Relaxed structures: Fm-3m CsF(100) on Imma Zn2SnO4(001) [spinel (100)]

2 cells of CsF(100) on 1 of Zn2SnO4(001), with [010] along [100]; the film is strained by +4.8% and +0.6% in the plane and −0.9% along its normal. The learned potential PET-MAD placed the film on the substrate, for up to three pairs of terminations. DFT then relaxed up to 6 Å on each side of the interface, with the rest of the substrate held and the rest of the film rigid, and the same atoms of each slab alone.

The interface (14 Cs, 14 F, 48 O, 12 Sn and 24 Zn atoms), relaxed in r2SCAN+rVV10:
112
Lattice="5.9844 0 0 0 6.236 0 0 0 57.6" pbc="T T F"
O 1.336 4.676 6.721
O 4.644 4.676 6.717
O 1.316 1.557 6.783
O 4.663 1.557 6.782
Sn 5.982 3.121 6.93
Sn 5.983 6.23 6.929
Zn 2.992 4.674 7.898
O 5.979 0.104 8.936
Zn 1.52 1.557 8.929
Zn 4.455 1.558 8.924
O 5.981 3.012 8.936
O 2.989 0.082 9.05
O 2.988 3.032 9.052
Zn -0.001 4.676 9.962
O 1.601 1.558 11.096
O 4.383 1.558 11.098
Sn 2.993 3.117 11.102
O 1.602 4.675 11.142
O 4.38 4.677 11.142
Sn 2.992 6.235 11.102
Zn 0 1.559 12.325
O 2.992 3.224 13.142
O 2.992 6.13 13.142
Zn 1.496 4.677 13.269
Zn 4.488 4.677 13.269
O 0 3.224 13.395
O 0 6.13 13.395
Zn 2.992 1.559 14.212
Sn 0 0 15.434
O 1.399 1.559 15.439
O 4.585 1.559 15.439
Sn 0 3.118 15.434
O 1.399 4.677 15.428
O 4.585 4.677 15.428
Zn 2.992 4.677 16.655
O 0 0.106 17.471
O 0 3.013 17.471
Zn 1.496 1.559 17.598
Zn 4.488 1.559 17.598
O 2.992 0.106 17.725
O 2.992 3.013 17.725
Zn 0 4.677 18.541
Sn 2.992 0 19.763
O 1.593 1.559 19.758
O 4.391 1.559 19.758
Sn 2.992 3.118 19.763
O 1.593 4.677 19.769
O 4.391 4.677 19.769
Zn 0 1.559 20.985
O 2.992 3.224 21.801
O 2.992 6.13 21.801
Zn 1.496 4.677 21.928
Zn 4.488 4.677 21.928
O 0 3.224 22.055
O 0 6.13 22.055
Zn 2.992 1.559 22.871
Sn 0 0 24.093
O 1.399 1.559 24.099
O 4.585 1.559 24.099
Sn 0 3.118 24.093
O 1.399 4.677 24.087
O 4.585 4.677 24.087
Zn 2.992 4.677 25.315
O 5.975 0.126 26.119
O 5.976 2.998 26.119
Zn 4.449 1.54 26.235
Zn 1.501 1.577 26.286
O 2.965 0.089 26.407
O 3.006 3.021 26.409
Zn 5.932 4.681 27.095
O 4.385 1.528 28.38
O 1.619 1.575 28.423
O 1.572 4.644 28.36
O 4.405 4.712 28.401
Sn 3.073 3.139 28.459
Sn 2.968 6.225 28.463
Zn 5.883 1.264 29.594
Zn 0.66 4.378 30.058
O 2.814 0.07 30.503
O 3.14 3.315 30.493
O 5.795 5.915 30.745
O 0.372 2.69 30.833
Zn 4.14 4.926 31.035
Zn 2.074 1.762 31.134
Cs 4.849 1.616 33.019
F 4.322 4.706 33.04
F 1.947 1.592 33.123
Cs 1.43 4.775 33.161
Cs 4.599 4.739 36.046
Cs 1.717 1.628 36.068
F 4.721 1.627 36.082
F 1.604 4.747 36.096
F 1.666 1.614 39.005
Cs 4.659 1.614 39.005
Cs 1.666 4.732 39.005
F 4.659 4.732 39.005
Cs 1.666 1.614 41.955
F 4.659 1.614 41.955
F 1.666 4.732 41.955
Cs 4.659 4.732 41.955
F 1.666 1.614 44.904
Cs 4.659 1.614 44.904
Cs 1.666 4.732 44.904
F 4.659 4.732 44.904
Cs 1.675 1.623 47.861
F 4.653 1.613 47.914
F 1.661 4.731 47.914
Cs 4.668 4.741 47.861
F 1.662 1.61 50.737
F 4.654 4.728 50.737
Cs 4.658 1.614 50.831
Cs 1.665 4.732 50.831

The strained slab of Fm-3m CsF(100) alone (14 Cs and 14 F atoms), relaxed in r2SCAN+rVV10:
28
Lattice="5.9844 0 0 0 6.236 0 0 0 32" pbc="T T F"
Cs 4.649 1.621 7.112
Cs 1.657 4.74 7.113
F 1.654 1.618 7.204
F 4.642 4.738 7.204
F 4.652 1.617 10.034
F 1.662 4.737 10.035
Cs 1.674 1.615 10.089
Cs 4.656 4.733 10.089
F 1.672 1.607 13.062
Cs 4.664 1.607 13.062
Cs 1.672 4.725 13.062
F 4.664 4.725 13.062
Cs 1.672 1.607 16.011
F 4.664 1.607 16.011
F 1.672 4.725 16.011
Cs 4.664 4.725 16.011
F 1.672 1.607 18.96
Cs 4.664 1.607 18.96
Cs 1.672 4.725 18.96
F 4.664 4.725 18.96
Cs 1.681 1.616 21.917
Cs 4.673 4.734 21.917
F 4.658 1.607 21.971
F 1.666 4.724 21.971
F 1.668 1.604 24.794
F 4.66 4.722 24.794
Cs 4.663 1.608 24.888
Cs 1.671 4.726 24.888

The interface (14 Cs, 14 F, 48 O, 12 Sn and 24 Zn atoms), relaxed in r2SCAN+rVV10:
112
Lattice="5.9844 0 0 0 6.236 0 0 0 60.48" pbc="T T F"
Zn 2.978 4.676 7.722
O 5.98 0.123 7.971
O 5.983 2.992 7.972
Zn 1.309 1.557 8.113
Zn 4.669 1.558 8.107
O 2.989 0.202 8.16
O 2.989 2.913 8.159
Zn 5.981 4.676 8.836
O 1.63 4.675 10.196
O 4.353 4.677 10.199
Sn 2.992 0.018 10.27
O 1.607 1.558 10.272
O 4.376 1.558 10.273
Sn 2.992 3.098 10.269
Zn 0.001 1.558 11.471
O 2.992 3.232 12.303
O 2.992 6.123 12.303
Zn 1.496 4.677 12.397
Zn 4.488 4.677 12.397
O 0 3.224 12.524
O 0 6.13 12.524
Zn 2.992 1.559 13.34
Sn 0 0 14.562
O 1.399 1.559 14.568
O 4.585 1.559 14.568
Sn 0 3.118 14.562
O 1.399 4.677 14.556
O 4.585 4.677 14.556
Zn 2.992 4.677 15.784
O 0 0.106 16.6
O 0 3.013 16.6
Zn 1.496 1.559 16.727
Zn 4.488 1.559 16.727
O 2.992 0.106 16.854
O 2.992 3.013 16.854
Zn 0 4.677 17.67
Sn 2.992 0 18.892
O 1.593 1.559 18.886
O 4.391 1.559 18.886
Sn 2.992 3.118 18.892
O 1.593 4.677 18.898
O 4.391 4.677 18.898
Zn 0 1.559 20.114
O 2.992 3.224 20.93
O 2.992 6.13 20.93
Zn 1.496 4.677 21.057
Zn 4.488 4.677 21.057
O 0 3.224 21.183
O 0 6.13 21.183
Zn 2.992 1.559 22
Sn 0 0 23.222
O 1.399 1.559 23.227
O 4.585 1.559 23.227
Sn 0 3.118 23.222
O 1.399 4.677 23.216
O 4.585 4.677 23.216
Zn 2.992 4.677 24.444
O 0 0.106 25.26
O 0 3.013 25.26
Zn 1.496 1.559 25.387
Zn 4.488 1.559 25.387
O 2.992 0.106 25.513
O 2.992 3.013 25.513
Zn 0 4.677 26.329
O 1.606 1.553 27.521
O 4.379 1.553 27.521
Sn 2.993 6.235 27.543
Sn 2.992 3.121 27.555
O 1.6 4.684 27.561
O 4.385 4.684 27.561
Zn 0 1.49 28.69
O 0.001 3.206 29.648
O 2.993 3.224 29.598
O 2.993 6.165 29.595
Zn 1.52 4.714 29.73
Zn 4.466 4.713 29.73
O 0 6.129 29.839
Zn 2.994 1.581 30.714
Sn 0.003 3.045 31.615
O 1.358 1.531 31.932
O 4.63 1.532 31.934
O 1.327 4.593 31.882
O 4.661 4.592 31.883
Sn 0.001 6.182 31.901
F 5.984 6.173 33.984
Cs 2.99 5.759 34.2
Cs 5.969 2.783 35.058
F 2.954 2.998 35.216
F 0.021 2.718 37.901
Cs 0.04 5.848 37.943
Cs 3.015 2.735 37.956
F 3.033 5.878 37.957
Cs 0.039 2.74 40.876
F 3.031 2.74 40.876
F 0.039 5.858 40.876
Cs 3.031 5.858 40.876
F 0.039 2.74 43.825
Cs 3.031 2.74 43.825
Cs 0.039 5.858 43.825
F 3.031 5.858 43.825
Cs 0.039 2.74 46.774
F 3.031 2.74 46.774
F 0.039 5.858 46.774
Cs 3.031 5.858 46.774
Cs 3.04 2.748 49.731
Cs 0.048 5.867 49.731
F 0.033 2.739 49.784
F 3.025 5.857 49.784
F 3.026 2.736 52.608
F 0.034 5.854 52.608
Cs 0.038 2.74 52.702
Cs 3.03 5.858 52.702
